Relaxed surfaces of La2Pd15Ag2 (R-3m)

Miller indices refer to the conventional cell with roughly a = 9.2 Å, c = 13.8 Å. A slab's termination, or an adsorbate's site, needn't be the most stable one. Unless it was free, the lattice is the bulk crystal's, which may come from another functional.

A (10-11) slab (4 Ag, 4 La and 30 Pd atoms), relaxed in RPBE with the first 26 atoms held:
38
Lattice="7.0973 0 0 -0.9774 7.0297 0 0 0 28.518" pbc="T T F"
Pd 6.651 0.388 6.523
Pd 1.625 1.641 7.649
Pd 4.718 5.194 7.649
Pd 4.3 0.577 7.971
Pd 6.14 2.691 7.971
La 1.145 5.182 8.016
Pd 3.481 3.148 8.887
Ag 6.995 0.089 9.345
Pd 2.571 0.851 10.059
Pd 0.914 3.023 10.059
Pd 5.631 4.366 10.059
Pd 3.251 5.708 10.059
Ag 5.232 1.624 10.744
Pd 0.678 5.588 11.179
Pd 0.914 1.114 12.215
Pd 5.143 5.971 12.215
La 3.029 3.541 12.441
Pd 3.487 0.017 12.47
Pd 6.584 3.574 12.47
Pd 5.631 1.276 13.548
Pd 0.678 2.536 14.626
Pd 3.701 6.009 14.626
La 0.158 6.041 14.655
Pd 3.251 1.439 14.881
Pd 5.143 3.611 14.881
Pd 2.509 3.994 15.917
Ag 6.028 0.931 16.361
Pd -0.127 3.781 17.025
Pd 2.357 6.635 17.025
Pd 1.622 1.696 17.061
Pd 4.664 5.189 17.061
Ag 4.295 2.439 17.882
Pd -0.247 6.394 18.165
La 1.957 4.475 18.978
Pd -0.1 1.933 19.142
Pd 4.192 6.862 19.142
Pd 2.596 0.852 19.477
Pd 5.634 4.341 19.477

A (10-11) slab with CO added as an adsorbate (4 Ag, 1 C, 4 La, 1 O and 30 Pd atoms), relaxed in RPBE with the first 26 atoms held:
40
Lattice="7.0973 0 0 -0.9774 7.0297 0 0 0 28.518" pbc="T T F"
Pd 6.651 0.388 6.523
Pd 1.625 1.641 7.649
Pd 4.718 5.194 7.649
Pd 4.3 0.577 7.971
Pd 6.14 2.691 7.971
La 1.145 5.182 8.016
Pd 3.481 3.148 8.887
Ag 6.995 0.089 9.345
Pd 2.571 0.851 10.059
Pd 0.914 3.023 10.059
Pd 5.631 4.366 10.059
Pd 3.251 5.708 10.059
Ag 5.232 1.624 10.744
Pd 0.678 5.588 11.179
Pd 0.914 1.114 12.215
Pd 5.143 5.971 12.215
La 3.029 3.541 12.441
Pd 3.487 0.017 12.47
Pd 6.584 3.574 12.47
Pd 5.631 1.276 13.548
Pd 0.678 2.536 14.626
Pd 3.701 6.009 14.626
La 0.158 6.041 14.655
Pd 3.251 1.439 14.881
Pd 5.143 3.611 14.881
Pd 2.509 3.994 15.917
Ag 6.038 0.913 16.356
Pd -0.151 3.776 17.025
Pd 2.335 6.613 17.013
Pd 1.626 1.692 17.066
Pd 4.633 5.192 17.105
Ag 4.295 2.447 17.84
Pd -0.273 6.398 18.162
La 1.919 4.442 18.975
Pd -0.028 1.943 19.156
Pd 4.21 6.877 19.28
Pd 2.618 0.808 19.543
Pd 5.651 4.318 19.49
C 4.047 0.276 20.857
O 4.12 0.242 22.035

A (10-11) slab with CO added as an adsorbate (4 Ag, 1 C, 4 La, 1 O and 30 Pd atoms), relaxed in RPBE with the first 30 atoms held:
40
Lattice="7.0973 0 0 -0.9774 7.0297 0 0 0 28.518" pbc="T T F"
Pd 2.595 0.856 6.546
Pd 5.63 4.342 6.546
Pd -0.1 1.934 6.878
Pd 4.191 6.863 6.878
La 1.956 4.476 7.041
Pd -0.251 6.397 7.857
Ag 4.296 2.438 8.14
Pd 1.621 1.696 8.959
Pd -0.124 3.784 8.993
Pd 4.663 5.19 8.959
Pd 2.355 6.631 8.993
Ag 6.031 0.929 9.666
Pd 2.509 3.994 10.101
Pd 3.251 1.439 11.137
Pd 5.143 3.611 11.137
Pd 0.678 2.536 11.392
La 0.158 6.041 11.363
Pd 3.701 6.009 11.392
Pd 5.631 1.276 12.47
Pd 3.487 0.017 13.548
Pd 6.584 3.574 13.548
La 3.029 3.541 13.577
Pd 0.914 1.114 13.803
Pd 5.143 5.971 13.803
Pd 0.678 5.588 14.839
Ag 5.232 1.624 15.274
Pd 2.571 0.851 15.959
Pd 0.914 3.023 15.959
Pd 5.631 4.366 15.959
Pd 3.251 5.708 15.959
Ag 7.017 0.095 16.704
Pd 3.491 3.146 17.086
Pd 6.157 2.738 18.049
Pd 4.269 0.593 18.107
La 1.153 5.117 18.053
Pd 1.627 1.68 18.396
Pd 4.693 5.167 18.422
Pd 6.593 0.428 19.564
C 3.828 6.464 19.774
O 3.092 6.165 20.68

A (11-20) slab (4 Ag, 4 La and 30 Pd atoms), relaxed in RPBE with the first 16 atoms held:
38
Lattice="7.0973 0 0 1.9548 10.5259 0 0 0 23.5204" pbc="T T F"
Pd 1.441 1.626 11.04
La 4.984 1.669 11.04
Ag 7.186 4.23 11.04
Pd 4.526 5.263 11.04
Ag 1.866 6.296 11.04
La 4.068 8.857 11.04
Pd 7.611 8.9 11.04
Pd 2.868 3.637 12.48
Pd 6.184 6.889 12.48
Pd 0 0 12.82
Pd 2.633 0.974 13.342
Pd 6.419 9.552 13.342
Pd 0.489 2.631 13.37
Pd 5.442 4.289 13.398
Pd 3.61 6.237 13.398
Pd 1.466 7.894 13.37
Pd 5.036 1.766 8.275
Pd 4.016 8.759 8.275
Pd 0.977 5.263 8.56
Pd 2.544 0.871 8.702
Pd 7.572 2.623 8.659
Pd 5.521 4.377 8.671
Pd 3.531 6.149 8.671
Pd 1.48 7.903 8.659
Pd 6.508 9.655 8.702
Pd 0 0 9.135
Pd 2.975 3.503 9.457
Pd 6.077 7.023 9.457
Pd 0.977 5.263 14.01
Pd 5.279 1.572 14.457
Pd 3.773 8.954 14.457
La 3.154 3.499 15.231
La 5.898 7.027 15.231
Ag 0.898 1.043 15.637
Ag 8.154 9.483 15.637
Pd 3.549 0 15.826
Pd 6.653 3.645 15.765
Pd 2.399 6.881 15.765

A (11-20) slab (4 Ag, 4 La and 30 Pd atoms), relaxed in RPBE with the first 19 atoms held:
38
Lattice="7.0973 0 0 1.9548 10.5259 0 0 0 23.5204" pbc="T T F"
Pd 5.036 1.766 7.025
Pd 4.016 8.759 7.025
Pd 0.977 5.263 7.31
Pd 7.572 2.623 7.409
Pd 5.521 4.377 7.421
Pd 3.531 6.149 7.421
Pd 1.48 7.903 7.409
Pd 2.544 0.871 7.452
Pd 6.508 9.655 7.452
Pd 0 0 7.885
Pd 2.975 3.503 8.207
Pd 6.077 7.023 8.207
Pd 1.441 1.626 9.79
La 4.984 1.669 9.79
Ag 7.186 4.23 9.79
Pd 4.526 5.263 9.79
Ag 1.866 6.296 9.79
La 4.068 8.857 9.79
Pd 7.611 8.9 9.79
Pd 2.801 3.682 11.089
Pd 6.251 6.844 11.089
Pd 0 0 11.535
Pd 2.671 0.999 12.138
Pd 7.574 2.634 12.124
Pd 1.478 7.892 12.124
Pd 6.381 9.527 12.138
Pd 5.431 4.253 12.17
Pd 3.622 6.273 12.17
Pd 0.977 5.263 12.745
Pd 5.293 1.554 13.229
Pd 3.759 8.972 13.229
La 3.135 3.504 13.91
La 5.917 7.022 13.91
Ag 0.899 1.046 14.395
Ag 8.153 9.48 14.395
Pd 6.679 3.642 14.522
Pd 2.373 6.884 14.522
Pd 3.549 0 14.612

A (11-20) slab (4 Ag, 4 La and 30 Pd atoms), relaxed in RPBE with the first 19 atoms held:
38
Lattice="7.0973 0 0 1.9548 10.5259 0 0 0 23.5204" pbc="T T F"
Pd 3.549 0 6.444
Pd 6.653 3.645 6.506
Pd 2.399 6.881 6.506
Ag 0.898 1.043 6.633
Ag 8.154 9.483 6.633
La 3.154 3.499 7.04
La 5.898 7.027 7.04
Pd 5.279 1.572 7.813
Pd 3.773 8.954 7.813
Pd 0.977 5.263 8.26
Pd 2.633 0.974 8.928
Pd 0.489 2.631 8.9
Pd 5.442 4.289 8.872
Pd 3.61 6.237 8.872
Pd 1.466 7.894 8.9
Pd 6.419 9.552 8.928
Pd 0 0 9.45
Pd 2.868 3.637 9.79
Pd 6.184 6.889 9.79
La 5.008 1.624 11.079
La 4.044 8.902 11.079
Ag 7.181 4.204 11.203
Ag 1.871 6.322 11.203
Pd 1.432 1.628 11.254
Pd 4.526 5.263 11.268
Pd 7.62 8.898 11.254
Pd 2.986 3.494 12.822
Pd 6.066 7.032 12.822
Pd 0 0 13.138
Pd 2.544 0.868 13.578
Pd 7.58 2.628 13.626
Pd 5.531 4.386 13.618
Pd 3.521 6.14 13.618
Pd 1.472 7.898 13.626
Pd 6.508 9.658 13.578
Pd 0.977 5.263 13.666
Pd 5.04 1.771 13.859
Pd 4.012 8.755 13.859

A (11-20) slab with H added as an adsorbate (4 Ag, 1 H, 4 La and 30 Pd atoms), relaxed in RPBE with the first 19 atoms held:
39
Lattice="7.0973 0 0 1.9548 10.5259 0 0 0 23.5204" pbc="T T F"
Pd 3.549 0 6.444
Pd 6.653 3.645 6.506
Pd 2.399 6.881 6.506
Ag 0.898 1.043 6.633
Ag 8.154 9.483 6.633
La 3.154 3.499 7.04
La 5.898 7.027 7.04
Pd 5.279 1.572 7.813
Pd 3.773 8.954 7.813
Pd 0.977 5.263 8.26
Pd 2.633 0.974 8.928
Pd 0.489 2.631 8.9
Pd 5.442 4.289 8.872
Pd 3.61 6.237 8.872
Pd 1.466 7.894 8.9
Pd 6.419 9.552 8.928
Pd 0 0 9.45
Pd 2.868 3.637 9.79
Pd 6.184 6.889 9.79
La 5.008 1.618 11.08
La 4.044 8.902 11.075
Ag 7.186 4.206 11.209
Ag 1.867 6.324 11.207
Pd 1.43 1.63 11.255
Pd 4.528 5.263 11.267
Pd 7.62 8.903 11.252
Pd 2.969 3.499 12.825
Pd 6.071 7.028 12.808
Pd 7.086 0.005 13.104
Pd 2.528 0.847 13.583
Pd 7.58 2.626 13.626
Pd 5.542 4.41 13.643
Pd 3.52 6.164 13.608
Pd 1.468 7.907 13.621
Pd 6.506 9.65 13.584
Pd 8.073 5.269 13.687
Pd 5.042 1.746 13.904
Pd 4.011 8.755 13.859
H 4.165 3.342 14.149

A (11-20) slab with H added as an adsorbate (4 Ag, 1 H, 4 La and 30 Pd atoms), relaxed in RPBE with the first 19 atoms held:
39
Lattice="7.0973 0 0 1.9548 10.5259 0 0 0 23.5204" pbc="T T F"
Pd 5.036 1.766 7.025
Pd 4.016 8.759 7.025
Pd 0.977 5.263 7.31
Pd 7.572 2.623 7.409
Pd 5.521 4.377 7.421
Pd 3.531 6.149 7.421
Pd 1.48 7.903 7.409
Pd 2.544 0.871 7.452
Pd 6.508 9.655 7.452
Pd 0 0 7.885
Pd 2.975 3.503 8.207
Pd 6.077 7.023 8.207
Pd 1.441 1.626 9.79
La 4.984 1.669 9.79
Ag 7.186 4.23 9.79
Pd 4.526 5.263 9.79
Ag 1.866 6.296 9.79
La 4.068 8.857 9.79
Pd 7.611 8.9 9.79
Pd 2.869 3.621 11.096
Pd 6.183 6.905 11.096
Pd 0 0 11.564
Pd 7.574 2.614 12.124
Pd 1.478 7.912 12.124
Pd 2.665 0.981 12.165
Pd 5.427 4.245 12.234
Pd 3.625 6.28 12.234
Pd 6.387 9.544 12.165
Pd 0.977 5.263 12.324
Pd 5.314 1.615 13.293
Pd 3.738 8.91 13.293
La 3.067 3.504 13.929
La 5.985 7.022 13.929
Ag 0.885 1.051 14.407
Ag 8.167 9.475 14.407
Pd 7.131 3.927 14.543
Pd 1.921 6.599 14.543
Pd 3.549 0 14.627
H 0.977 5.263 15.242

A (11-20) slab with H added as an adsorbate (4 Ag, 1 H, 4 La and 30 Pd atoms), relaxed in RPBE with the first 19 atoms held:
39
Lattice="7.0973 0 0 1.9548 10.5259 0 0 0 23.5204" pbc="T T F"
Pd 3.549 0 6.444
Pd 6.653 3.645 6.506
Pd 2.399 6.881 6.506
Ag 0.898 1.043 6.633
Ag 8.154 9.483 6.633
La 3.154 3.499 7.04
La 5.898 7.027 7.04
Pd 5.279 1.572 7.813
Pd 3.773 8.954 7.813
Pd 0.977 5.263 8.26
Pd 2.633 0.974 8.928
Pd 0.489 2.631 8.9
Pd 5.442 4.289 8.872
Pd 3.61 6.237 8.872
Pd 1.466 7.894 8.9
Pd 6.419 9.552 8.928
Pd 0 0 9.45
Pd 2.868 3.637 9.79
Pd 6.184 6.889 9.79
La 5.007 1.638 11.074
La 4.056 8.908 11.081
Pd 1.432 1.632 11.247
Ag 7.189 4.215 11.212
Ag 1.876 6.341 11.247
Pd 4.529 5.259 11.267
Pd 7.619 8.908 11.257
Pd 2.976 3.508 12.794
Pd 6.071 7.033 12.786
Pd 0 0.004 13.105
Pd 2.543 0.886 13.571
Pd 7.577 2.628 13.62
Pd 5.528 4.378 13.61
Pd 6.507 9.675 13.571
Pd 8.055 5.248 13.745
Pd 3.557 6.161 13.655
Pd 8.562 7.937 13.685
Pd 5.039 1.773 13.858
Pd 4.022 8.788 13.865
H 2.013 6.43 14.559

A (11-20) slab with H added as an adsorbate (4 Ag, 1 H, 4 La and 30 Pd atoms), relaxed in RPBE with the first 19 atoms held:
39
Lattice="7.0973 0 0 1.9548 10.5259 0 0 0 23.5204" pbc="T T F"
Pd 5.036 1.766 7.025
Pd 4.016 8.759 7.025
Pd 0.977 5.263 7.31
Pd 7.572 2.623 7.409
Pd 5.521 4.377 7.421
Pd 3.531 6.149 7.421
Pd 1.48 7.903 7.409
Pd 2.544 0.871 7.452
Pd 6.508 9.655 7.452
Pd 0 0 7.885
Pd 2.975 3.503 8.207
Pd 6.077 7.023 8.207
Pd 1.441 1.626 9.79
La 4.984 1.669 9.79
Ag 7.186 4.23 9.79
Pd 4.526 5.263 9.79
Ag 1.866 6.296 9.79
La 4.068 8.857 9.79
Pd 7.611 8.9 9.79
Pd 2.789 3.702 11.092
Pd 6.263 6.824 11.092
Pd 0 0 11.536
Pd 2.71 1.027 12.12
Pd 7.577 2.628 12.125
Pd 1.475 7.898 12.125
Pd 6.342 9.499 12.12
Pd 5.423 4.238 12.173
Pd 3.629 6.288 12.173
Pd 0.977 5.263 12.76
Pd 5.307 1.543 13.248
Pd 3.745 8.983 13.248
La 3.139 3.488 13.929
La 5.913 7.038 13.929
Ag 0.916 1.04 14.393
Ag 8.136 9.486 14.393
Pd 6.684 3.636 14.525
Pd 2.368 6.89 14.525
Pd 3.549 0 14.618
H 3.549 0 16.197

A (11-20) slab with S added as an adsorbate (4 Ag, 4 La, 30 Pd and 1 S atoms), relaxed in RPBE with the first 19 atoms held:
39
Lattice="7.0973 0 0 1.9548 10.5259 0 0 0 23.5204" pbc="T T F"
Pd 5.036 1.766 7.025
Pd 4.016 8.759 7.025
Pd 0.977 5.263 7.31
Pd 7.572 2.623 7.409
Pd 5.521 4.377 7.421
Pd 3.531 6.149 7.421
Pd 1.48 7.903 7.409
Pd 2.544 0.871 7.452
Pd 6.508 9.655 7.452
Pd 0 0 7.885
Pd 2.975 3.503 8.207
Pd 6.077 7.023 8.207
Pd 1.441 1.626 9.79
La 4.984 1.669 9.79
Ag 7.186 4.23 9.79
Pd 4.526 5.263 9.79
Ag 1.866 6.296 9.79
La 4.068 8.857 9.79
Pd 7.611 8.9 9.79
Pd 2.792 3.7 11.105
Pd 6.261 6.826 11.105
Pd 0 0 11.534
Pd 2.693 1.019 12.13
Pd 7.569 2.623 12.116
Pd 1.483 7.903 12.116
Pd 6.359 9.507 12.13
Pd 5.412 4.233 12.177
Pd 3.64 6.293 12.177
Pd 0.978 5.263 12.725
Pd 5.304 1.531 13.204
Pd 3.748 8.995 13.204
La 3.123 3.491 13.983
La 5.929 7.034 13.983
Ag 0.914 1.011 14.376
Ag 8.137 9.514 14.377
Pd 3.549 0.001 14.599
Pd 6.646 3.528 14.554
Pd 2.406 6.999 14.554
S 0.978 5.263 15.246

A (11-20) slab with S added as an adsorbate (4 Ag, 4 La, 30 Pd and 1 S atoms), relaxed in RPBE with the first 19 atoms held:
39
Lattice="7.0973 0 0 1.9548 10.5259 0 0 0 23.5204" pbc="T T F"
Pd 5.036 1.766 7.025
Pd 4.016 8.759 7.025
Pd 0.977 5.263 7.31
Pd 7.572 2.623 7.409
Pd 5.521 4.377 7.421
Pd 3.531 6.149 7.421
Pd 1.48 7.903 7.409
Pd 2.544 0.871 7.452
Pd 6.508 9.655 7.452
Pd 0 0 7.885
Pd 2.975 3.503 8.207
Pd 6.077 7.023 8.207
Pd 1.441 1.626 9.79
La 4.984 1.669 9.79
Ag 7.186 4.23 9.79
Pd 4.526 5.263 9.79
Ag 1.866 6.296 9.79
La 4.068 8.857 9.79
Pd 7.611 8.9 9.79
Pd 2.789 3.672 11.103
Pd 6.263 6.854 11.103
Pd 7.096 0.001 11.543
Pd 2.654 0.993 12.132
Pd 5.416 4.249 12.085
Pd 3.636 6.278 12.084
Pd 6.396 9.534 12.132
Pd 7.56 2.652 12.185
Pd 1.491 7.875 12.186
Pd 0.978 5.263 12.728
Pd 5.265 1.536 13.159
Pd 3.786 8.99 13.158
La 3.115 3.529 14.057
La 5.935 7 14.055
Ag 0.857 1.073 14.387
Ag 8.193 9.454 14.387
Pd 3.548 0 14.6
Pd 6.271 3.811 14.572
Pd 2.779 6.717 14.57
S 4.529 5.262 15.772
